Relaxed structures from a DFT study of the aqueous cleavage of the P-O bond of PO(OH)2-OPO(OH)2 (a cluster model of phosphosilicate glass) by water (helped by H3PO4); 3 further explicit waters

They can include metastable forms and fragments. Learned potentials proposed many of the starting structures.

The reactants' complex (15 H, 15 O and 3 P atoms, singlet), relaxed in B3LYP-D4 in a continuum of water:
33
pbc="F F F"
O -0.46 -2.172 0.248
P -0.601 -1.454 -1.047
O -1.764 -1.985 -1.942
O 0.615 -1.519 -2.003
O -0.844 0.104 -0.828
P -1.81 1.013 0.13
O -1.847 0.382 1.49
O -1.29 2.409 -0.006
O -3.22 0.945 -0.574
O 1.232 2.707 0.08
O 0.194 0.435 2.973
P 1.507 -0.182 2.409
O 2.523 -0.193 3.614
O 1.271 -1.685 2.058
O 2.117 0.6 1.289
O -4.124 -1.574 -0.851
O 2.19 2.113 -2.224
O 2.728 -0.374 -1.149
H -2.686 -1.924 -1.538
H 2.583 -0.096 -0.207
H 0.204 2.623 0.05
H -3.638 0.04 -0.613
H 1.565 1.918 0.628
H 1.579 2.535 -0.873
H -0.646 0.414 2.36
H 2.236 -0.671 4.412
H 0.582 -1.875 1.325
H -4.316 -2.074 -0.04
H -4.898 -1.695 -1.425
H 2.467 1.191 -2.013
H 1.505 2.026 -2.907
H 3.557 -0.877 -1.17
H 1.492 -1.105 -1.655

The products' complex (15 H, 15 O and 3 P atoms, singlet), relaxed in B3LYP-D4 in a continuum of water:
33
pbc="F F F"
O 1.083 2.87 0.421
P -0.041 2.676 1.486
O -1.252 1.988 0.927
O -0.269 4.164 1.94
O 0.511 1.939 2.747
P -0.695 -1.385 1.93
O -0.515 -2.192 0.672
O -1.13 -2.43 3.048
O -1.936 -0.408 1.835
O -1.579 -0.479 -5.004
O -1.25 1.111 -1.535
P 0.044 0.303 -1.907
O -0.219 -1.216 -1.67
O 0.23 0.454 -3.441
O 1.249 0.823 -1.169
O 2.052 -3.06 0.109
O 2.428 -0.594 0.653
O 0.528 -0.596 2.374
H -1.247 -2.053 3.937
H -0.9 4.291 2.672
H 1.177 2.101 -0.235
H -1.718 0.511 1.497
H -2.379 0.073 -4.997
H -1.88 -1.355 -4.712
H -1.288 1.469 -0.591
H -0.358 -1.546 -0.709
H -0.506 0.078 -4.047
H 0.508 0.918 2.665
H 2.114 -3.305 -0.828
H 1.72 -0.558 1.394
H 2.405 -1.58 0.356
H 2.028 -0.053 -0.107
H 1.087 -2.957 0.291
